Relaxed structures from a DFT study of interstitial Si at the 90° Shockley partial in Si (Fd-3m)

They can include metastable forms and reference structures, such as a clean host or a free molecule. Learned potentials proposed many of the starting structures, and made any amorphous part.

The defect in the dipole's cell (Si577, charge -1, net moment 1 μB), relaxed in r2SCAN:
577
Lattice="18.8602 -18.9094 0.0129 21.0645 18.9094 -0.0214 0 0 15.3992" pbc="T T T"
Si 19.699 -16.149 0.044
Si 21.875 -15.347 0.036
Si 15.085 -13 0.014
Si 21.757 -12.991 0.018
Si 17.305 -12.205 0.018
Si 23.938 -12.16 0.015
Si 10.547 -9.873 0.015
Si 17.266 -9.84 0.013
Si 23.906 -9.819 0.01
Si 19.49 -9.054 0.012
Si 19.513 -6.694 0.012
Si 26.126 -6.699 -0.001
Si 8.257 -5.894 0.009
Si 15.062 -5.901 0.006
Si 21.739 -5.905 0.009
Si 28.338 -5.931 0.021
Si 28.378 -3.587 0.026
Si 15.155 -3.534 0.005
Si 21.835 -3.546 0.01
Si 3.683 -2.765 0.026
Si 17.425 -2.758 0.006
Si 24.068 -2.758 0.001
Si 17.717 -0.407 0.016
Si 19.95 0.399 0.001
Si 34.028 2.714 -0.007
Si 7.358 2.786 0.001
Si 20.229 2.751 0.016
Si 13.741 2.896 0.015
Si 29.344 3.414 0.009
Si 22.473 3.543 0.021
Si 36.25 3.546 0.002
Si 15.945 3.612 0.005
Si 29.362 5.812 0.012
Si 16.011 5.949 0.008
Si 22.607 5.902 0.007
Si 31.61 6.637 -0.005
Si 18.22 6.723 0.002
Si 24.856 6.673 0.008
Si 24.888 9.039 0.005
Si 11.646 9.065 -0.01
Si 18.24 9.071 0.003
Si 13.848 9.837 0.023
Si 27.127 9.817 0.011
Si 20.452 9.851 0.002
Si 20.418 12.204 0.003
Si 27.101 12.193 0.001
Si 16.014 12.959 -0.012
Si 22.629 12.991 0
Si 22.538 15.349 0
Si 18.099 16.139 -0.009
Si 30.59 -2.841 0.143
Si 3.373 -0.404 0.096
Si 1.119 0.396 0.054
Si 7.636 0.422 0.074
Si 13.821 12.171 0.053
Si 13.342 0.614 0.262
Si 31.129 -0.59 0.615
Si 11.133 0.615 1.256
Si 33.326 -0.588 1.656
Si 11.713 -3.431 1.806
Si 10.584 2.867 1.761
Si 16.34 -16.145 1.942
Si 18.547 -15.348 1.947
Si 18.437 -12.991 1.94
Si 25.039 -12.959 1.924
Si 13.904 -12.262 1.936
Si 20.643 -12.199 1.938
Si 13.894 -9.869 1.929
Si 20.602 -9.843 1.933
Si 27.193 -9.818 1.907
Si 16.133 -9.067 1.939
Si 29.409 -9.092 1.925
Si 9.429 -9.049 1.941
Si 22.809 -9.043 1.934
Si 29.4 -6.773 1.93
Si 16.161 -6.691 1.941
Si 22.831 -6.693 1.931
Si 9.431 -6.645 1.93
Si 18.406 -5.91 1.937
Si 25.045 -5.911 1.924
Si 11.682 -5.83 1.869
Si 25.129 -3.559 1.924
Si 18.503 -3.546 1.94
Si 33.737 -2.878 1.927
Si 20.752 -2.753 1.93
Si 14.046 -2.704 1.908
Si 21.024 -0.4 1.914
Si 27.594 -0.429 1.874
Si 23.295 0.387 1.864
Si 37.709 0.401 1.926
Si 23.607 2.736 1.918
Si 4.122 2.757 1.939
Si 16.947 2.76 1.938
Si 32.742 3.381 1.916
Si 25.91 3.48 1.913
Si 6.262 3.609 1.908
Si 19.166 3.556 1.937
Si 12.715 3.732 1.922
Si 32.724 5.795 1.916
Si 19.286 5.913 1.931
Si 25.986 5.858 1.92
Si 12.737 6.039 1.93
Si 14.949 6.748 1.934
Si 21.514 6.7 1.93
Si 8.354 6.769 1.863
Si 28.265 9.017 1.935
Si 14.951 9.076 1.944
Si 21.549 9.059 1.93
Si 23.777 9.842 1.928
Si 17.148 9.863 1.931
Si 17.107 12.207 1.93
Si 23.752 12.206 1.928
Si 19.303 12.994 1.926
Si 25.978 12.999 1.928
Si 19.202 15.345 1.92
Si 21.392 16.142 1.921
Si 21.085 18.502 1.933
Si 31.589 -5.998 2.017
Si 4.835 -3.544 1.953
Si 27.346 -2.787 1.951
Si 7.059 -2.715 1.959
Si 14.517 -0.375 2.009
Si 4.501 0.408 2.013
Si 16.729 0.405 1.961
Si 30.379 2.645 2.013
Si 28.251 6.617 1.952
Si 31.563 -3.673 2.08
Si 6.807 -0.347 2.114
Si 29.797 0.338 2.29
Si 11.231 -0.346 3.463
Si 34.237 0.339 3.687
Si 9.484 3.683 3.699
Si 26.093 -9.07 3.837
Si 12.776 -9.038 3.846
Si 26.09 -6.743 3.847
Si 12.788 -6.638 3.824
Si 21.834 -3.552 3.848
Si 24.059 -2.763 3.843
Si 10.654 -2.654 3.755
Si 24.277 -0.408 3.82
Si 36.559 -0.409 3.799
Si 26.498 0.363 3.77
Si 33.995 2.708 3.82
Si 13.681 2.784 3.83
Si 20.249 2.751 3.849
Si 22.497 3.539 3.836
Si 36.23 3.53 3.836
Si 22.621 5.902 3.846
Si 9.459 6.007 3.765
Si 24.873 6.675 3.843
Si 24.907 9.052 3.846
Si 27.145 12.241 3.848
Si 22.615 12.983 3.85
Si 22.514 15.34 3.846
Si 18.097 16.152 3.846
Si 19.697 -16.148 3.853
Si 21.873 -15.343 3.861
Si 15.075 -13.014 3.857
Si 21.751 -12.993 3.861
Si 17.299 -12.216 3.861
Si 23.939 -12.194 3.857
Si 10.547 -9.878 3.86
Si 17.266 -9.852 3.858
Si 23.896 -9.852 3.854
Si 19.49 -9.063 3.857
Si 19.516 -6.703 3.855
Si 28.304 -6.04 3.85
Si 15.047 -5.874 3.863
Si 21.738 -5.907 3.854
Si 8.32 -5.813 3.865
Si 28.32 -3.734 3.857
Si 34.798 -3.59 3.887
Si 15.115 -3.496 3.869
Si 8.309 -3.399 3.857
Si 3.654 -2.773 3.868
Si 17.405 -2.744 3.865
Si 3.34 -0.412 3.875
Si 17.702 -0.393 3.919
Si 1.107 0.398 3.855
Si 13.424 0.426 3.901
Si 19.968 0.398 3.867
Si 26.979 2.691 3.877
Si 7.316 2.889 3.861
Si 15.892 3.561 3.86
Si 29.357 5.814 3.911
Si 15.988 5.915 3.86
Si 31.611 6.629 3.851
Si 18.2 6.703 3.856
Si 11.648 6.776 3.852
Si 11.641 9.095 3.857
Si 18.227 9.056 3.857
Si 13.855 9.828 3.877
Si 20.439 9.844 3.855
Si 27.15 9.848 3.854
Si 13.834 12.151 3.908
Si 20.404 12.2 3.853
Si 16.01 12.976 3.866
Si 30.451 -2.863 4.016
Si 29.33 3.417 3.973
Si 7.717 0.598 4.127
Si 29.887 -0.61 4.503
Si 9.915 0.606 5.13
Si 27.674 -0.626 5.517
Si 10.455 2.85 5.632
Si 16.394 -16.15 5.746
Si 11.704 -3.441 5.739
Si 33.392 -0.408 5.732
Si 37.691 0.391 5.728
Si 8.364 6.747 5.714
Si 18.581 -15.353 5.768
Si 18.434 -12.996 5.786
Si 25.033 -12.948 5.796
Si 13.954 -12.208 5.783
Si 20.639 -12.207 5.786
Si 20.595 -9.852 5.784
Si 13.919 -9.834 5.769
Si 27.197 -9.831 5.758
Si 9.43 -9.059 5.79
Si 16.153 -9.05 5.781
Si 22.8 -9.062 5.778
Si 29.401 -9.065 5.791
Si 9.431 -6.657 5.787
Si 16.175 -6.684 5.776
Si 22.811 -6.716 5.779
Si 29.392 -6.745 5.798
Si 31.593 -5.989 5.84
Si 18.417 -5.908 5.778
Si 25.019 -5.949 5.772
Si 11.677 -5.839 5.764
Si 4.819 -3.559 5.782
Si 25.069 -3.614 5.772
Si 18.515 -3.55 5.776
Si 27.278 -2.908 5.759
Si 20.76 -2.755 5.773
Si 33.685 -2.77 5.796
Si 7.027 -2.716 5.772
Si 14.009 -2.697 5.818
Si 21.033 -0.405 5.782
Si 4.33 0.402 5.822
Si 16.575 0.409 5.845
Si 23.264 0.396 5.758
Si 23.561 2.745 5.767
Si 4.1 2.768 5.782
Si 16.945 2.753 5.784
Si 19.177 3.544 5.775
Si 25.828 3.512 5.763
Si 32.881 3.518 5.783
Si 6.253 3.627 5.801
Si 12.662 3.589 5.758
Si 12.706 5.935 5.764
Si 19.288 5.905 5.777
Si 25.966 5.879 5.779
Si 32.793 5.884 5.77
Si 28.228 6.649 5.81
Si 14.915 6.708 5.786
Si 21.517 6.688 5.773
Si 14.933 9.05 5.801
Si 21.55 9.049 5.774
Si 28.257 9.036 5.787
Si 17.135 9.844 5.784
Si 23.778 9.829 5.773
Si 17.102 12.192 5.789
Si 23.747 12.194 5.77
Si 19.296 12.996 5.777
Si 25.97 12.985 5.771
Si 19.203 15.353 5.776
Si 21.398 16.144 5.773
Si 21.101 18.506 5.754
Si 31.558 -3.666 5.895
Si 6.536 -0.38 5.883
Si 14.255 -0.335 5.947
Si 30.645 2.676 5.889
Si 31.191 0.367 6.16
Si 9.818 -0.378 7.312
Si 26.713 0.307 7.523
Si 10.405 -2.688 7.598
Si 24.404 -0.419 7.624
Si 34.496 0.403 7.622
Si 26.962 2.675 7.641
Si 34.221 2.755 7.603
Si 9.473 3.677 7.588
Si 9.448 6 7.642
Si 19.674 -16.152 7.715
Si 21.855 -15.352 7.718
Si 15.318 -15.33 7.667
Si 15.109 -12.978 7.709
Si 21.749 -12.996 7.713
Si 17.322 -12.189 7.715
Si 23.931 -12.167 7.711
Si 10.552 -9.88 7.716
Si 17.276 -9.828 7.711
Si 23.898 -9.828 7.707
Si 12.79 -9.06 7.699
Si 19.497 -9.049 7.709
Si 26.103 -9.049 7.683
Si 12.811 -6.675 7.675
Si 19.514 -6.691 7.709
Si 26.111 -6.714 7.697
Si 28.322 -5.951 7.717
Si 8.257 -5.893 7.71
Si 15.066 -5.9 7.705
Si 21.737 -5.906 7.705
Si 28.346 -3.616 7.721
Si 34.767 -3.563 7.727
Si 8.184 -3.519 7.7
Si 15.159 -3.533 7.703
Si 21.828 -3.548 7.702
Si 3.682 -2.763 7.721
Si 17.429 -2.757 7.703
Si 24.057 -2.765 7.692
Si 17.723 -0.407 7.711
Si 36.703 -0.406 7.693
Si 1.102 0.394 7.729
Si 19.958 0.398 7.692
Si 20.243 2.748 7.704
Si 7.352 2.787 7.703
Si 13.744 2.896 7.718
Si 29.251 3.419 7.686
Si 22.491 3.54 7.702
Si 15.949 3.611 7.707
Si 29.359 5.812 7.725
Si 16.013 5.948 7.709
Si 22.609 5.899 7.703
Si 31.617 6.626 7.701
Si 11.65 6.747 7.683
Si 18.221 6.721 7.703
Si 24.856 6.669 7.705
Si 24.889 9.037 7.703
Si 11.645 9.07 7.691
Si 18.241 9.07 7.706
Si 13.847 9.844 7.726
Si 27.126 9.818 7.713
Si 20.452 9.852 7.699
Si 20.417 12.208 7.698
Si 27.101 12.195 7.701
Si 15.999 12.997 7.706
Si 22.629 12.992 7.696
Si 22.537 15.351 7.695
Si 18.091 16.143 7.701
Si 30.547 -2.855 7.841
Si 3.363 -0.402 7.781
Si 7.636 0.423 7.772
Si 13.818 12.18 7.759
Si 13.344 0.614 7.963
Si 31.01 -0.599 8.33
Si 11.134 0.616 8.957
Si 33.2 -0.337 9.432
Si 11.714 -3.432 9.506
Si 10.583 2.868 9.461
Si 16.375 -16.144 9.643
Si 18.565 -15.35 9.645
Si 18.438 -12.993 9.64
Si 25.034 -12.96 9.623
Si 13.948 -12.225 9.641
Si 20.64 -12.206 9.638
Si 20.594 -9.854 9.633
Si 13.924 -9.844 9.63
Si 27.192 -9.815 9.606
Si 9.431 -9.056 9.641
Si 22.796 -9.064 9.634
Si 29.409 -9.083 9.626
Si 16.155 -9.046 9.64
Si 29.402 -6.762 9.632
Si 16.172 -6.677 9.641
Si 22.803 -6.722 9.631
Si 9.433 -6.65 9.63
Si 25.009 -5.959 9.623
Si 18.414 -5.901 9.637
Si 11.683 -5.832 9.569
Si 25.057 -3.626 9.623
Si 18.507 -3.54 9.639
Si 27.255 -2.901 9.648
Si 20.754 -2.752 9.629
Si 14.049 -2.705 9.608
Si 33.693 -2.722 9.646
Si 27.391 -0.584 9.571
Si 21.024 -0.4 9.612
Si 23.291 0.383 9.563
Si 37.738 0.403 9.624
Si 23.596 2.733 9.617
Si 4.096 2.757 9.635
Si 16.958 2.758 9.636
Si 25.887 3.476 9.615
Si 33.244 3.527 9.568
Si 6.243 3.607 9.606
Si 19.181 3.55 9.632
Si 12.714 3.733 9.622
Si 32.785 5.845 9.619
Si 19.29 5.907 9.629
Si 25.978 5.854 9.62
Si 12.737 6.041 9.63
Si 14.949 6.75 9.634
Si 21.516 6.697 9.627
Si 8.35 6.771 9.562
Si 28.264 9.016 9.635
Si 14.951 9.079 9.644
Si 21.551 9.057 9.627
Si 23.778 9.841 9.626
Si 17.147 9.867 9.629
Si 17.106 12.214 9.627
Si 23.752 12.206 9.625
Si 19.306 12.994 9.623
Si 25.977 13.001 9.627
Si 19.213 15.342 9.617
Si 21.401 16.142 9.617
Si 21.102 18.502 9.623
Si 31.59 -5.97 9.717
Si 4.834 -3.542 9.65
Si 7.057 -2.713 9.657
Si 14.522 -0.376 9.708
Si 4.491 0.409 9.703
Si 16.736 0.402 9.66
Si 29.857 2.45 9.727
Si 28.242 6.616 9.656
Si 31.561 -3.638 9.779
Si 6.801 -0.345 9.808
Si 29.514 0.175 9.972
Si 31.956 1.78 10.347
Si 11.231 -0.346 11.162
Si 34.406 0.371 11.407
Si 9.477 3.685 11.396
Si 26.089 -9.076 11.54
Si 12.779 -9.043 11.544
Si 26.081 -6.752 11.55
Si 12.788 -6.642 11.524
Si 10.655 -2.654 11.453
Si 24.237 -0.421 11.536
Si 36.668 -0.423 11.531
Si 26.443 0.337 11.491
Si 13.685 2.783 11.526
Si 22.503 3.537 11.546
Si 22.62 5.901 11.548
Si 9.457 6.01 11.464
Si 24.869 6.675 11.543
Si 18.231 9.051 11.549
Si 24.906 9.052 11.545
Si 20.409 12.197 11.549
Si 27.144 12.242 11.547
Si 22.618 12.983 11.548
Si 22.52 15.339 11.544
Si 18.122 16.139 11.548
Si 19.679 -16.149 11.576
Si 21.859 -15.346 11.573
Si 15.103 -13.007 11.567
Si 21.747 -12.996 11.564
Si 17.315 -12.206 11.566
Si 23.936 -12.199 11.559
Si 10.548 -9.896 11.557
Si 23.891 -9.858 11.556
Si 17.276 -9.844 11.562
Si 19.495 -9.06 11.56
Si 19.514 -6.702 11.558
Si 28.296 -6.049 11.555
Si 15.049 -5.874 11.564
Si 21.733 -5.912 11.557
Si 8.32 -5.814 11.563
Si 28.298 -3.747 11.565
Si 21.821 -3.558 11.555
Si 34.799 -3.555 11.551
Si 15.117 -3.497 11.57
Si 8.308 -3.398 11.555
Si 3.657 -2.772 11.567
Si 24.041 -2.777 11.55
Si 17.408 -2.744 11.566
Si 3.347 -0.41 11.573
Si 17.707 -0.394 11.621
Si 1.118 0.4 11.552
Si 13.426 0.425 11.6
Si 19.975 0.396 11.572
Si 20.254 2.749 11.555
Si 26.878 2.68 11.617
Si 34.172 2.743 11.577
Si 7.307 2.89 11.558
Si 36.371 3.544 11.598
Si 15.897 3.559 11.556
Si 29.347 5.789 11.599
Si 15.99 5.913 11.558
Si 31.613 6.604 11.551
Si 18.203 6.699 11.552
Si 11.647 6.78 11.551
Si 11.641 9.101 11.557
Si 13.856 9.837 11.574
Si 20.442 9.841 11.552
Si 27.148 9.849 11.553
Si 13.838 12.162 11.601
Si 16.01 13.001 11.553
Si 30.428 -2.865 11.715
Si 29.175 3.393 11.721
Si 7.71 0.599 11.825
Si 29.839 -0.626 12.212
Si 9.912 0.606 12.827
Si 27.649 -0.636 13.232
Si 10.454 2.85 13.327
Si 11.704 -3.442 13.438
Si 33.438 -0.4 13.383
Si 37.768 0.399 13.444
Si 32.888 3.52 13.447
Si 8.364 6.748 13.415
Si 16.411 -16.153 13.534
Si 18.591 -15.352 13.525
Si 18.439 -12.996 13.496
Si 25.033 -12.947 13.498
Si 13.956 -12.209 13.482
Si 20.641 -12.206 13.493
Si 20.595 -9.852 13.488
Si 13.92 -9.836 13.469
Si 27.198 -9.829 13.46
Si 9.429 -9.064 13.483
Si 16.153 -9.051 13.482
Si 22.799 -9.063 13.481
Si 29.403 -9.062 13.494
Si 9.431 -6.66 13.483
Si 16.175 -6.685 13.479
Si 22.808 -6.719 13.482
Si 29.396 -6.741 13.5
Si 25.016 -5.953 13.476
Si 31.599 -5.984 13.537
Si 18.416 -5.909 13.482
Si 11.676 -5.841 13.462
Si 4.819 -3.559 13.483
Si 18.513 -3.551 13.481
Si 25.063 -3.621 13.479
Si 27.268 -2.914 13.471
Si 20.758 -2.757 13.482
Si 33.701 -2.767 13.472
Si 7.027 -2.716 13.472
Si 14.008 -2.698 13.518
Si 21.027 -0.407 13.497
Si 4.327 0.402 13.527
Si 16.575 0.409 13.545
Si 23.256 0.394 13.482
Si 23.542 2.745 13.499
Si 30.652 2.672 13.519
Si 4.1 2.768 13.488
Si 16.945 2.752 13.484
Si 19.177 3.544 13.477
Si 25.799 3.515 13.51
Si 6.253 3.627 13.503
Si 12.662 3.588 13.452
Si 12.706 5.934 13.46
Si 19.288 5.905 13.477
Si 25.961 5.88 13.48
Si 32.798 5.882 13.478
Si 28.227 6.643 13.499
Si 14.915 6.708 13.482
Si 21.517 6.689 13.474
Si 14.934 9.049 13.495
Si 21.55 9.05 13.474
Si 28.255 9.032 13.482
Si 17.139 9.838 13.473
Si 23.778 9.829 13.473
Si 17.11 12.184 13.465
Si 23.747 12.194 13.47
Si 19.305 12.987 13.477
Si 25.97 12.986 13.471
Si 19.218 15.339 13.474
Si 21.409 16.142 13.475
Si 21.15 18.508 13.47
Si 31.571 -3.66 13.58
Si 6.534 -0.38 13.585
Si 14.256 -0.336 13.646
Si 31.232 0.375 13.798
Si 9.817 -0.378 15.01
Si 26.742 0.326 15.235
Si 10.404 -2.688 15.296
Si 24.423 -0.414 15.34
Si 34.515 0.377 15.298
Si 9.478 3.676 15.286
Si 9.449 5.998 15.341
Si 12.784 -9.06 15.395
Si 26.112 -9.037 15.385
Si 12.809 -6.675 15.374
Si 34.795 -3.614 15.379
Si 8.183 -3.519 15.398
Si 36.729 -0.405 15.368
Si 27.015 2.687 15.359
Si 11.651 6.743 15.382
